Relaxed structures from a DFT study of interstitial C in Al2O3 (R-3c)

They can include metastable forms, forms that only their symmetry keeps from distorting, and reference structures, such as a clean host or a free molecule. Many lattices were held, and may come from another functional. Learned potentials proposed many of the starting structures, and made any amorphous part.

A supercell with the defect (76 Al, 1 C and 114 O atoms, charge +2), relaxed in r2SCAN:
191
Lattice="4.7596 10.9917 -4.3321 7.1393 -9.6178 -4.3321 -11.8989 -1.374 -4.3321" pbc="T T T"
Al 0.004 -0.018 -11.097
Al 0.006 -2.755 -10.599
Al -2.381 1.37 -10.587
Al 2.381 1.365 -10.583
O -3.107 -5.382 -9.752
O -0.919 -4.121 -9.758
O -3.096 -2.857 -9.763
O 1.65 -2.861 -9.751
O -0.73 -1.271 -9.771
O -3.296 -0.005 -9.752
O 1.456 -0.015 -9.763
O -0.727 1.249 -9.765
O 1.652 2.845 -9.753
O -3.101 2.853 -9.752
O -0.908 4.109 -9.766
O 4.038 -1.257 -9.736
O 6.215 0.016 -9.745
O 4.027 1.266 -9.738
O -3.059 5.371 -9.747
O -5.278 6.903 -9.642
Al -4.756 -5.484 -8.92
Al 0.001 -5.497 -8.912
Al -2.376 -1.375 -8.916
Al 2.382 -1.377 -8.91
Al 7.135 -1.353 -8.903
Al -4.742 2.731 -8.906
Al -0.001 2.74 -8.93
Al 4.745 2.753 -8.894
Al -2.346 6.862 -8.89
Al -4.758 -8.231 -8.424
Al -2.38 -4.124 -8.438
Al 2.378 -4.118 -8.42
Al -4.764 -0.011 -8.421
Al 0.002 0.005 -8.446
Al 4.75 0.004 -8.414
Al 9.484 -0.016 -8.37
Al -2.367 4.127 -8.431
Al 2.383 4.1 -8.424
Al -4.718 8.227 -8.361
O -3.84 -9.627 -7.599
O -6.408 -8.361 -7.586
O -1.652 -8.359 -7.586
O -4.029 -6.758 -7.601
O 0.722 -6.748 -7.576
O -6.213 -5.495 -7.587
O -1.462 -5.49 -7.574
O 3.298 -5.478 -7.577
O -4.021 -4.227 -7.579
O 0.721 -4.227 -7.573
O 5.489 -4.212 -7.591
O -6.413 -2.643 -7.577
O -1.651 -2.635 -7.581
O 3.098 -2.63 -7.576
O 7.881 -2.624 -7.596
O -3.831 -1.384 -7.576
O 0.914 -1.366 -7.583
O 5.683 -1.367 -7.584
O 10.478 -1.389 -7.646
O -6.422 -0.127 -7.578
O -1.64 -0.116 -7.582
O 3.092 -0.109 -7.569
O 7.857 -0.104 -7.571
O -4.029 1.478 -7.59
O 0.729 1.485 -7.591
O 5.481 1.483 -7.571
O 10.252 1.471 -7.622
O -6.21 2.713 -7.57
O 3.296 2.746 -7.577
O -1.449 2.758 -7.608
O 8.057 2.754 -7.577
O -4.019 4.004 -7.584
O 0.742 4.029 -7.587
O 5.479 4.003 -7.577
O -6.385 5.534 -7.56
O -1.615 5.615 -7.588
O 3.109 5.668 -7.6
O 1.014 6.935 -7.573
O -6.407 8.095 -7.625
O -1.623 8.14 -7.573
O -4.025 9.728 -7.567
O -3.793 6.866 -7.539
Al -2.386 -6.886 -6.756
Al -4.764 -2.752 -6.751
Al 9.53 -2.756 -6.754
Al -0.003 -2.735 -6.803
Al -2.383 1.389 -6.774
Al -7.119 -6.884 -6.74
Al 2.374 -6.842 -6.738
Al 4.759 -2.735 -6.745
Al -7.147 1.357 -6.731
Al 2.368 1.381 -6.746
Al 7.132 1.381 -6.728
Al -4.728 5.479 -6.722
Al 0.018 5.513 -6.74
Al 4.762 5.464 -6.723
Al -2.376 9.616 -6.73
Al -4.78 -5.508 -6.287
Al -0.005 -5.506 -6.263
Al 4.746 -5.475 -6.263
Al -7.115 -1.364 -6.25
Al -2.385 -1.363 -6.264
Al 2.382 -1.37 -6.259
Al 7.14 -1.373 -6.254
Al -9.513 2.745 -6.252
Al -4.767 2.748 -6.258
Al 0 2.787 -6.291
Al 2.301 -9.565 -6.248
Al 4.758 2.714 -6.247
Al 7.195 6.817 -6.248
Al -2.365 6.878 -6.246
Al 2.381 6.853 -6.183
O -0.951 1.438 -5.471
O 3.962 -9.665 -5.415
O 1.623 -8.101 -5.408
O 6.382 -8.048 -5.422
O -0.937 -6.86 -5.406
O 3.822 -6.847 -5.416
O -3.142 -5.657 -5.442
O 1.638 -5.588 -5.409
O 6.405 -5.575 -5.431
O -5.451 -4.009 -5.408
O -0.77 -4.002 -5.391
O 4.033 -4.001 -5.414
O -8.005 -2.728 -5.38
O -3.244 -2.742 -5.366
O 1.461 -2.749 -5.401
O 6.22 -2.739 -5.417
O -10.237 -1.485 -5.411
O -5.462 -1.486 -5.422
O -0.718 -1.488 -5.373
O 4.025 -1.488 -5.415
O -7.863 0.107 -5.41
O -3.113 0.129 -5.432
O 1.601 0.065 -5.36
O 6.411 0.106 -5.407
O 3.815 1.34 -5.41
O -10.449 1.366 -5.431
O -5.686 1.374 -5.415
O -7.869 2.632 -5.409
O 1.637 2.616 -5.422
O 6.41 2.621 -5.41
O -3.12 2.662 -5.425
O -5.483 4.231 -5.405
O 4.024 4.165 -5.408
O -0.727 4.256 -5.427
O -3.293 5.506 -5.41
O 1.458 5.488 -5.414
O 6.229 5.467 -5.415
O -0.701 6.78 -5.43
O 1.685 8.415 -5.409
O 4.007 6.591 -5.35
Al -2.451 -4.236 -4.664
Al -0.101 0.101 -4.672
Al 4.731 -8.207 -4.562
Al 2.409 -4.138 -4.563
Al -9.504 0.005 -4.56
Al -4.765 0.018 -4.588
Al 4.76 -0.018 -4.57
Al -2.375 4.149 -4.582
Al 2.372 4.093 -4.571
Al 4.935 8.019 -4.57
Al 0.055 -2.829 -4.216
Al 2.363 -6.868 -4.085
Al -4.751 -2.729 -4.097
Al 4.766 -2.749 -4.098
Al 2.391 1.35 -4.093
Al -7.14 1.383 -4.09
Al -2.428 1.445 -4.129
Al 4.749 5.399 -4.07
Al -0.001 5.514 -4.097
O -4.054 -1.231 -3.271
O -1.47 0.087 -3.331
O -4.05 1.285 -3.255
O 0.719 1.266 -3.277
O -1.658 2.892 -3.267
O 0.921 4.135 -3.265
O 3.121 -5.39 -3.247
O 0.923 -4.135 -3.24
O 3.115 -2.865 -3.243
O -6.229 0.009 -3.245
O 3.271 -0.038 -3.231
O 3.098 2.835 -3.244
O 3.106 5.35 -3.231
O -1.361 -2.632 -2.9
O 0.593 -1.468 -2.919
Al -2.51 -1.136 -2.414
Al -0.023 2.838 -2.419
Al 2.479 -1.423 -2.293
C -0.352 -2.128 -1.946
Al 0.075 0.249 -1.926
O -0.997 -1.071 -1.253
